Relaxed structures from a DFT study of Ru on Al's site in a stack of amorphous Al2O3 between Ru(0001) electrodes

They can include metastable forms and reference structures, such as a clean host or a free molecule. Learned potentials proposed many of the starting structures, and made any amorphous part.

A periodic cell (Al55O84Ru76), relaxed in r2SCAN:
215
Lattice="9.7515 0 0 0.3751 9.7442 0 0.039 -0.5959 27.3026" pbc="T T T"
Ru 3.336 0.378 0.037
Ru 8.572 1.672 0.013
Ru 4.011 2.93 0.029
Ru 9.354 4.233 0.013
Ru 4.773 5.519 0.003
Ru 0.335 6.808 0.032
Ru 2.949 7.526 0.002
Ru 5.523 8.189 0.049
Ru 5.958 1.004 0.07
Ru 1.433 2.334 0.056
Ru 2.147 4.966 0.053
Ru 8.184 3.174 2.049
Ru 6.322 5.134 2.035
Ru 7.454 0.577 2.077
Ru 0.305 1.214 2.066
Ru 2.942 1.884 2.126
Ru 5.555 2.553 2.087
Ru 1.037 3.822 2.141
Ru 3.682 4.468 2.099
Ru 8.948 5.778 2.084
Ru 1.81 6.44 2.079
Ru 4.425 7.064 2.075
Ru 7.07 7.73 2.051
Ru 9.699 8.367 2.069
Ru 2.557 9.034 2.067
Ru 5.185 9.667 2.082
Ru 3.312 0.361 4.234
Ru 5.944 1.024 4.219
Ru 8.575 1.674 4.221
Ru 4.066 2.968 4.229
Ru 6.697 3.612 4.214
Ru 9.301 4.261 4.232
Ru 2.188 4.908 4.236
Ru 4.824 5.569 4.209
Ru 7.44 6.212 4.23
Ru 0.3 6.862 4.233
Ru 2.952 7.522 4.209
Ru 5.567 8.154 4.21
Ru 8.205 8.808 4.214
Ru 1.069 9.463 4.233
Ru 1.441 2.305 4.254
Ru 4.819 -0.087 6.342
Ru 7.431 0.595 6.341
Ru 5.584 2.521 6.345
Ru 6.299 5.098 6.325
Ru 1.809 6.431 6.328
Ru 0.303 1.219 6.398
Ru 2.938 1.865 6.405
Ru 8.198 3.173 6.395
Ru 1.052 3.825 6.407
Ru 3.681 4.483 6.371
Ru 8.962 5.765 6.389
Ru 4.45 7.072 6.39
Ru 7.051 7.721 6.376
Ru 9.704 8.377 6.351
Ru 2.56 9.022 6.391
Ru 5.906 0.981 8.412
Ru 8.554 1.581 8.449
Ru 4.056 2.986 8.393
Ru 6.664 3.616 8.419
Ru 2.199 4.948 8.434
Ru 4.806 5.573 8.419
Ru 7.451 6.163 8.399
Ru 2.906 7.466 8.418
Ru 8.301 8.802 8.409
Ru 1.118 9.453 8.436
Ru 3.327 0.335 8.455
Ru 1.485 2.267 8.468
Ru 9.325 4.28 8.486
Ru 5.552 8.145 8.499
Ru 10.032 6.845 8.583
O 4.784 -0.061 9.896
O 6.442 3.63 10.303
Ru 7.986 7.374 10.366
O 8.628 1.32 10.484
Al 2.85 3.872 10.636
O 9.081 4.264 10.93
O 1.596 2.495 11.046
Al 0.483 5.715 11.051
Al 9.575 2.587 11.261
Al 7.321 4.613 11.448
O 7.238 8.937 11.359
O 6.63 6.213 11.625
Al 5.229 -0.012 11.682
O 2.016 5.108 11.704
O 4.112 3.655 11.886
Al 7.873 0.567 11.994
O 9.234 6.808 12.009
O 3.819 0.951 12.342
O 6.278 1.315 12.341
Al 2.314 1.773 12.501
O 9.103 1.891 12.803
Al 5.466 2.829 12.806
O 4.967 8.461 12.781
O 7.015 3.739 12.941
Al 5.752 6.883 12.989
Al 3.096 4.665 13.145
O 1.579 0.368 13.258
O 8.974 9.22 13.27
O 4.354 5.937 13.445
Al 8.786 7.506 13.599
O 2.46 2.99 13.732
Al 3.667 9.437 13.656
O 9.494 4.337 13.862
Al 9.697 0.612 14.056
O 7.098 7.193 14.208
Al 8.218 3.239 14.255
O 4.976 3.15 14.484
O 2.346 5.331 14.636
O 9.978 6.998 14.829
O 3.327 8.167 14.903
Al 0.634 5.209 15.014
O 8.522 1.602 15.132
O 3.679 0.743 15.16
Al 3.37 2.524 15.212
Al 3.663 6.405 15.156
O 0.54 -0.194 15.579
O 7.385 4.011 15.72
O 5.296 5.962 15.833
Al 5.576 4.156 15.962
Al 6.673 7.303 15.986
Al 1.139 7.842 16.098
Al 3.838 9.19 16.34
O 1.865 2.308 16.384
Al 7.737 0.695 16.491
O 7.952 8.651 16.479
O 3.889 3.634 16.565
O 9.941 4.908 16.644
O 2.585 6.839 16.724
Al 0.899 0.963 16.852
O 6.219 1.385 16.872
O 5.311 8.368 16.866
Al 8.301 4.68 17.117
O 7.55 6.35 17.343
O 2.149 -0.167 17.61
O 0.459 7.991 17.739
O 9.1 1.181 17.766
Al 2.649 3.134 17.765
O 6.028 3.964 17.875
Al 8.503 7.701 18.11
Al 5.615 2.254 18.177
Al 2.971 6.287 18.322
Al 5.631 7.913 18.533
O 4.711 6.397 18.622
O 3.886 2.025 18.66
O 8.634 3.965 18.794
O 2.572 4.668 18.814
O 1.248 2.602 18.991
Al 1.53 8.754 18.968
O 7.214 8.579 19.057
Al 9.242 2.287 19.189
Al 5.556 4.997 19.202
O 6.567 1.689 19.644
O 2.538 7.436 19.582
O 4.892 8.934 19.746
O 9.035 6.804 19.779
Al 1.685 3.907 20.131
O 10.041 9.164 20.148
Al 8.492 5.146 20.195
O 6.742 5.864 20.162
Al 6.108 0.02 20.287
Al 3.399 1.472 20.256
O 4.988 3.938 20.437
O 2.232 0.16 20.493
Al 3.571 8.237 20.818
Al 6.234 2.908 20.947
O 9.413 1.833 21.023
Al 8.878 8.081 21.047
O 2.671 2.871 21.157
O 7.775 3.814 21.179
O 0.53 4.764 21.151
O 4.783 1.015 21.317
Al 0.701 0.378 21.535
O 7.26 -0.406 21.583
Al 6.287 6.201 21.834
O 4.885 7.311 21.839
Al 8.42 2.615 22.343
O 7.931 6.796 22.301
O 2.592 8.06 22.333
O 6.492 2.381 22.613
O 9.884 8.808 22.585
Al 2.641 2.727 22.883
Al 0.59 4.807 22.931
O 1.636 1.281 23.031
Al 5.003 0.936 23.072
O 5.959 5.07 23.161
Al 7.937 -0.153 23.325
Al 4.113 7.744 23.428
O 4.198 2.439 23.608
O 9.099 3.776 23.557
O 2.132 4.244 23.587
Al 1.43 7.781 23.645
O 8.656 1.404 23.701
O 0.393 6.347 23.734
O 3.771 -0.226 23.759
Al 5.653 3.444 23.882
O 6.277 0.222 23.97
Al 8.452 6.708 24.002
O 2.951 6.77 24.404
Al 2.261 0.407 24.458
O 5.588 7.436 24.46
O 8.267 8.314 24.667
Al 5.932 5.781 24.877
Al 8.551 2.701 24.981
Al 2.872 5.12 25.031
O 1.497 8.947 24.982
O 4.621 4.607 25.13
O 6.804 3.057 25.161
O 7.65 5.721 25.174
Al 6.555 8.753 25.207
O 2.808 1.327 25.847
Ru 1.111 8.844 27.222
Ru 6.722 2.999 27.273
Ru 7.533 5.644 27.297
Ru 8.259 8.257 27.295

A periodic cell (Al55O84Ru76, net moment 1.2 μB), relaxed in r2SCAN:
215
Lattice="9.7515 0 0 0.3751 9.7442 0 0.039 -0.5959 27.3026" pbc="T T T"
Ru 3.354 0.375 0.029
Ru 8.588 1.669 0.01
Ru 1.451 2.329 0.048
Ru 4.029 2.926 0.024
Ru 9.37 4.231 0.008
Ru 2.16 4.963 0.045
Ru 0.35 6.809 0.027
Ru 2.963 7.525 -0.002
Ru 5.541 8.181 0.043
Ru 5.972 1.001 0.065
Ru 8.198 3.17 2.044
Ru 6.337 5.13 2.031
Ru 7.086 7.727 2.046
Ru 7.468 0.572 2.076
Ru 0.321 1.212 2.062
Ru 2.957 1.881 2.121
Ru 5.57 2.549 2.083
Ru 1.052 3.817 2.134
Ru 3.697 4.463 2.093
Ru 8.961 5.773 2.077
Ru 1.828 6.435 2.073
Ru 4.44 7.06 2.072
Ru 9.714 8.365 2.063
Ru 2.571 9.032 2.058
Ru 5.2 9.664 2.077
Ru 3.326 0.357 4.228
Ru 5.956 1.021 4.219
Ru 8.588 1.667 4.217
Ru 1.458 2.3 4.248
Ru 4.08 2.959 4.226
Ru 6.709 3.607 4.204
Ru 9.316 4.255 4.221
Ru 2.205 4.903 4.228
Ru 4.835 5.564 4.199
Ru 7.453 6.209 4.219
Ru 0.314 6.86 4.214
Ru 2.964 7.521 4.204
Ru 5.581 8.151 4.205
Ru 8.219 8.807 4.212
Ru 1.081 9.459 4.228
Ru 4.826 -0.092 6.343
Ru 7.441 0.591 6.34
Ru 5.595 2.518 6.345
Ru 6.312 5.099 6.309
Ru 1.823 6.427 6.312
Ru 0.315 1.218 6.39
Ru 2.95 1.862 6.41
Ru 8.214 3.174 6.384
Ru 1.06 3.82 6.396
Ru 3.696 4.475 6.363
Ru 8.971 5.76 6.364
Ru 4.461 7.065 6.388
Ru 7.062 7.716 6.367
Ru 9.715 8.361 6.361
Ru 2.571 9.019 6.383
Ru 5.905 0.975 8.412
Ru 8.566 1.576 8.441
Ru 4.08 2.98 8.401
Ru 6.673 3.608 8.398
Ru 2.227 4.933 8.414
Ru 4.816 5.569 8.408
Ru 7.464 6.15 8.396
Ru 2.909 7.457 8.409
Ru 8.28 8.789 8.402
Ru 1.116 9.446 8.42
Ru 3.329 0.322 8.451
Ru 1.473 2.284 8.468
Ru 9.349 4.296 8.476
Ru 10.02 6.871 8.481
Ru 5.564 8.149 8.495
O 4.772 -0.056 9.924
O 6.296 3.471 10.286
Ru 7.949 7.293 10.407
O 8.588 1.175 10.5
Al 2.684 4.01 10.678
O 1.541 2.511 11.031
Al 9.506 2.504 11.144
O 8.958 4.207 11.079
Al 7.14 4.538 11.361
O 7.189 8.85 11.441
O 6.489 6.14 11.614
Al 5.197 -0.037 11.696
O 4.007 3.667 11.875
O 1.882 5.052 11.942
Al 7.822 0.504 11.996
Al 9.918 5.231 12.211
O 9.125 6.773 12.185
O 3.844 1.025 12.395
O 6.265 1.274 12.37
Al 2.299 1.802 12.467
Al 5.365 2.764 12.748
O 9.102 1.98 12.802
O 4.875 8.467 12.805
O 6.926 3.709 12.91
Al 5.687 6.886 12.981
O 1.563 0.378 13.215
Al 3.116 4.599 13.244
O 8.964 9.274 13.312
O 4.274 5.974 13.489
Al 3.236 -0.284 13.675
Al 8.722 7.591 13.706
O 2.364 2.95 13.773
O 9.487 4.498 13.796
Al 9.699 0.688 14.041
Al 8.177 3.239 14.163
O 7.025 7.228 14.222
O 4.843 3.234 14.407
O 2.329 5.261 14.748
O 9.98 7.027 14.892
O 3.194 8.197 14.966
O 8.519 1.668 15.119
Al 0.619 5.255 15.139
O 3.675 0.749 15.167
Al 3.33 2.521 15.232
Al 3.618 6.419 15.197
O 0.525 -0.111 15.571
O 7.34 4.047 15.596
O 5.253 5.97 15.845
Al 5.552 4.17 15.88
Al 6.633 7.32 15.994
Al 1.228 7.935 16.076
O 1.874 2.337 16.413
O 7.935 8.669 16.437
Al 3.838 9.231 16.371
Al 7.735 0.718 16.468
O 3.97 3.56 16.618
O 9.779 4.773 16.638
O 6.22 1.428 16.838
O 2.565 6.805 16.761
Al 0.879 1.011 16.875
O 5.289 8.375 16.871
Al 8.129 4.61 17.148
O 7.511 6.367 17.339
O 2.129 -0.159 17.599
O 0.461 8.018 17.702
O 9.073 1.205 17.758
Al 2.685 3.105 17.805
O 6.182 4.007 17.815
Al 8.512 7.699 18.084
Al 5.636 2.297 18.16
Al 2.987 6.268 18.351
Al 5.643 7.908 18.538
O 4.729 6.382 18.62
O 3.911 1.988 18.657
O 8.634 3.962 18.834
O 2.561 4.648 18.815
O 1.25 2.569 18.999
O 7.227 8.587 19.024
Al 1.525 8.741 18.958
Al 9.222 2.28 19.21
Al 5.634 5.01 19.165
O 6.624 1.69 19.608
O 2.551 7.442 19.578
O 4.909 8.935 19.741
O 9.054 6.814 19.762
Al 1.672 3.885 20.136
O 10.059 9.181 20.137
Al 8.52 5.154 20.223
O 6.762 5.875 20.175
Al 6.139 0.026 20.263
Al 3.43 1.473 20.267
O 5.031 3.868 20.294
O 2.262 0.167 20.51
Al 3.583 8.247 20.819
Al 6.263 2.89 20.933
O 9.422 1.839 21.035
Al 8.906 8.085 21.046
O 2.7 2.883 21.154
O 7.782 3.825 21.201
O 0.539 4.767 21.157
O 4.835 1.037 21.295
Al 0.72 0.387 21.541
O 7.279 -0.411 21.565
Al 6.31 6.226 21.847
O 4.899 7.318 21.821
O 7.966 6.793 22.293
O 2.602 8.048 22.323
Al 8.428 2.62 22.36
O 6.505 2.382 22.609
O 9.902 8.81 22.572
Al 2.657 2.732 22.886
Al 0.606 4.806 22.943
O 1.649 1.289 23.025
Al 5.032 0.943 23.061
O 5.959 5.073 23.144
Al 7.955 -0.156 23.321
Al 4.13 7.746 23.416
O 4.217 2.441 23.592
O 9.121 3.771 23.568
O 2.153 4.25 23.583
Al 1.453 7.777 23.645
O 3.785 -0.218 23.723
O 8.671 1.401 23.701
O 0.411 6.348 23.734
Al 5.666 3.452 23.884
O 6.295 0.215 23.959
Al 8.471 6.707 24.005
Al 2.282 0.409 24.45
O 2.974 6.771 24.395
O 5.618 7.441 24.417
O 8.285 8.314 24.658
Al 5.938 5.793 24.881
Al 8.567 2.69 24.993
Al 2.892 5.124 25.035
O 1.517 8.95 24.968
O 4.638 4.602 25.117
O 6.819 3.048 25.153
O 7.657 5.712 25.158
Al 6.57 8.75 25.205
O 2.83 1.329 25.834
Ru 1.126 8.841 27.219
Ru 6.736 2.997 27.268
Ru 4.83 4.924 27.299
Ru 7.547 5.642 27.289
Ru 8.272 8.25 27.293
